Relaxed structures: P2/c InTaO4(110) on Immm CsS(101)

2 cells of InTaO4(110) on 2 of CsS(101), with [1-10] along [010]; the film is strained by −0.4% and −3.0% in the plane and +1.9% along its normal. The learned potential PET-MAD placed the film on the substrate, for up to three pairs of terminations. DFT then relaxed up to 6 Å on each side of the interface, with the rest of the substrate held and the rest of the film rigid, and the same atoms of each slab alone.

The interface (20 Cs, 20 In, 80 O, 20 S and 20 Ta atoms), relaxed in r2SCAN+rVV10:
160
Lattice="4.2618 5.9651 0 -8.349 5.9651 0 0 0 53.76" pbc="T T F"
Cs -6.675 4.771 7.003
Cs -0.369 4.771 7.003
S 1.467 2.15 8.122
S -3.601 3.867 8.107
S 2.705 3.867 8.107
S -0.577 8.115 8.122
Cs -1.696 1.216 9.274
Cs -3.74 7.181 9.274
Cs -4.605 3.295 11.37
Cs 1.7 3.295 11.37
S -1.478 2.35 12.553
S -4.746 6.602 12.553
S 1.559 6.602 12.553
S -3.522 8.315 12.553
Cs -7.921 5.659 13.728
Cs -1.615 5.659 13.728
Cs -2.521 1.801 15.821
Cs -4.564 7.766 15.821
S 0.61 0.858 16.997
S -2.658 5.11 16.997
S 3.648 5.11 16.997
S -1.434 6.823 16.997
Cs -5.832 4.167 18.172
Cs 0.473 4.167 18.172
Cs -0.432 0.309 20.265
Cs -2.476 6.274 20.265
S -0.569 3.618 21.441
S -5.651 5.331 21.441
S 0.655 5.331 21.441
S -2.613 9.583 21.441
Cs -5.757 8.608 22.269
Cs -3.713 2.701 22.566
Cs -6.397 5.035 24.843
Cs -0.123 5.008 24.881
S -5.282 9.931 25.241
S -3.209 4.075 25.747
S -6.474 8.345 25.872
S -0.202 8.415 26.079
Cs -1.217 1.181 26.538
Cs -3.391 7.438 26.604
O -1.159 5.945 27.737
O -6.859 6.215 27.884
O -5.297 9.545 28.292
O -2.433 2.837 28.434
In 0.047 7.628 28.508
Ta -6.367 8.021 28.552
Ta -2.135 4.641 28.716
In -3.702 10.723 28.803
O 0.307 2.602 28.989
O -3.793 5.354 29.01
O -2.676 8.953 29.133
O 1.252 6.076 29.21
O -5.54 7.507 30.18
O -1.248 4.622 30.364
O -0.408 8.462 30.428
O 3.744 5.667 30.45
In -4.519 5.787 30.922
Ta 1.828 5.778 30.913
Ta -2.285 8.716 30.95
In -0.296 2.795 30.99
O -6.355 4.832 31.128
O 1.517 3.925 31.185
O -2.715 6.903 31.182
O -2.101 1.833 31.278
O -3.88 9.386 31.98
O 0.833 1.36 32.133
O -3.381 4.336 32.081
O 0.312 6.391 32.071
In -1.561 5.511 32.344
Ta 0.624 8.445 32.322
In -5.718 8.487 32.319
Ta -3.591 11.441 32.341
O 2.906 5.602 32.838
O -1.284 8.621 32.804
O -0.673 3.671 33.008
O -4.837 6.646 32.99
O -2.988 2.16 34.053
O -7.163 5.143 34.053
O 1.913 3.171 34.224
O -2.261 6.154 34.224
Ta 0.028 3.331 34.713
Ta -4.146 6.314 34.713
In 2.164 6.283 34.705
In -2.011 9.265 34.705
O -0.31 1.484 34.943
O -4.485 4.466 34.943
O 0.316 5.375 34.983
O -3.859 8.358 34.983
O -1.499 3.977 35.836
O -5.673 6.959 35.836
O 3.301 4.886 35.876
O -0.874 7.868 35.876
In -3.346 3.068 36.112
Ta -1.211 6.02 36.106
In -7.52 6.051 36.112
Ta -5.386 9.003 36.106
O 1.08 3.195 36.595
O -3.095 6.177 36.595
O 1.805 7.191 36.767
O -2.37 10.173 36.767
O -0.534 5.708 37.831
O -4.709 8.691 37.831
O 0.106 0.754 38.002
O -4.069 3.736 38.002
In 0.356 3.865 38.483
In -3.819 6.848 38.483
Ta 2.482 6.879 38.492
Ta -1.692 9.862 38.492
O 2.144 5.031 38.721
O -2.031 8.014 38.721
O -1.492 2.958 38.762
O -5.666 5.94 38.762
O 0.955 7.524 39.615
O -3.219 10.507 39.615
O 1.493 2.468 39.655
O -2.682 5.451 39.655
Ta -3.019 3.603 39.885
Ta -7.194 6.585 39.885
In -0.892 6.616 39.891
In -5.066 9.598 39.891
O -0.728 0.777 40.374
O -4.903 3.76 40.374
O -0.003 4.773 40.545
O -4.177 7.756 40.545
O -2.32 3.252 41.593
O -6.494 6.235 41.593
O 2.542 4.294 41.771
O -1.632 7.277 41.771
In -1.434 1.416 42.26
In -5.609 4.398 42.26
Ta 0.672 4.46 42.266
Ta -3.503 7.442 42.266
O 0.367 2.607 42.485
O -3.807 5.589 42.485
O 0.974 6.508 42.571
O -3.201 9.491 42.571
O -0.87 5.102 43.358
O 3.955 5.984 43.395
O -5.044 8.085 43.358
O -0.219 8.966 43.395
In -2.671 4.126 43.595
In -6.846 7.108 43.595
Ta -0.599 7.13 43.67
Ta -4.773 10.113 43.67
O 1.691 4.387 44.195
O -2.483 7.369 44.195
O -1.633 2.385 44.311
O -5.808 5.367 44.311
O -0.061 6.844 45.397
O -4.235 9.826 45.397
O 0.863 1.439 45.539
O -3.311 4.422 45.539
Ta -0.77 2.107 45.941
Ta -4.945 5.09 45.941
In 1.094 5.266 46.028
In -3.081 8.249 46.028
O -0.222 3.78 46.66
O 2.504 6.656 46.719
O -4.396 6.763 46.66
O -1.671 9.639 46.719

The strained slab of P2/c InTaO4(110) alone (20 In, 80 O and 20 Ta atoms), relaxed in r2SCAN+rVV10:
120
Lattice="4.2618 5.9651 0 -8.349 5.9651 0 0 0 32" pbc="T T F"
O -2.728 3.167 6.631
O -6.902 6.15 6.631
O -1.198 6.264 6.563
O -5.373 9.247 6.563
Ta -2.179 4.844 7.346
In 0.203 7.659 7.251
Ta -6.353 7.827 7.346
In -3.971 10.641 7.251
O 0.362 2.529 7.747
O -3.812 5.512 7.747
O 1.358 6.082 7.891
O -2.817 9.065 7.891
O -1.327 4.573 8.979
O -5.501 7.555 8.979
O 3.782 5.556 9.1
O -0.392 8.538 9.101
Ta 1.893 5.791 9.62
Ta -2.282 8.774 9.62
In -0.286 2.826 9.693
In -4.46 5.809 9.693
O -2.094 1.856 9.933
O 1.519 3.953 9.891
O -6.268 4.839 9.933
O -2.655 6.935 9.891
O 0.328 6.409 10.73
O -3.846 9.392 10.73
O 0.842 1.366 10.817
O -3.333 4.349 10.817
In -1.531 5.536 11.034
In -5.705 8.518 11.034
Ta 0.629 8.459 11.029
Ta -3.546 11.441 11.029
O 2.93 5.638 11.519
O -1.245 8.62 11.519
O -0.642 3.698 11.703
O -4.816 6.681 11.703
O -2.961 2.181 12.753
O -7.135 5.163 12.753
O 1.941 3.192 12.924
O -2.234 6.174 12.924
Ta 0.056 3.352 13.413
Ta -4.119 6.334 13.413
In 2.191 6.303 13.405
In -1.983 9.286 13.405
O -0.283 1.504 13.643
O -4.457 4.487 13.643
O 0.343 5.396 13.684
O -3.831 8.378 13.684
O -1.471 3.997 14.536
O -5.646 6.98 14.536
O 3.328 4.906 14.576
O -0.846 7.888 14.576
In -3.318 3.089 14.812
Ta -1.184 6.041 14.806
In -7.493 6.071 14.812
Ta -5.358 9.023 14.806
O 1.107 3.215 15.296
O -3.067 6.198 15.296
O 1.833 7.211 15.467
O -2.342 10.194 15.467
O -0.507 5.729 16.532
O -4.681 8.711 16.532
O 0.133 0.774 16.703
O -4.041 3.757 16.703
In 0.383 3.886 17.184
In -3.791 6.868 17.184
Ta 2.51 6.9 17.192
Ta -1.665 9.882 17.192
O 2.171 5.052 17.422
O -2.003 8.034 17.422
O -1.464 2.978 17.462
O -5.639 5.961 17.462
O 0.983 7.545 18.315
O -3.192 10.527 18.315
O 1.52 2.489 18.355
O -2.654 5.471 18.355
Ta -2.991 3.623 18.585
Ta -7.166 6.606 18.585
In -0.864 6.636 18.591
In -5.039 9.619 18.591
O -0.701 0.798 19.074
O -4.875 3.78 19.074
O 0.025 4.794 19.246
O -4.15 7.776 19.246
O -2.292 3.273 20.294
O -6.467 6.255 20.294
O 2.57 4.315 20.471
O -1.605 7.297 20.471
In -1.407 1.436 20.96
In -5.581 4.419 20.96
Ta 0.699 4.48 20.966
Ta -3.475 7.463 20.966
O 0.395 2.627 21.186
O -3.78 5.61 21.186
O 1.001 6.529 21.271
O -3.173 9.511 21.271
O -0.842 5.122 22.058
O 3.983 6.004 22.095
O -5.016 8.105 22.058
O -0.192 8.987 22.095
In -2.644 4.146 22.295
In -6.818 7.129 22.295
Ta -0.571 7.151 22.371
Ta -4.746 10.133 22.371
O 1.719 4.407 22.896
O -2.456 7.39 22.896
O -1.606 2.405 23.012
O -5.78 5.388 23.012
O -0.033 6.864 24.098
O -4.208 9.847 24.098
O 0.891 1.46 24.24
O -3.284 4.442 24.24
Ta -0.743 2.128 24.641
Ta -4.917 5.11 24.641
In 1.121 5.287 24.728
In -3.053 8.27 24.728
O -0.194 3.8 25.361
O 2.531 6.677 25.42
O -4.369 6.783 25.361
O -1.643 9.659 25.42
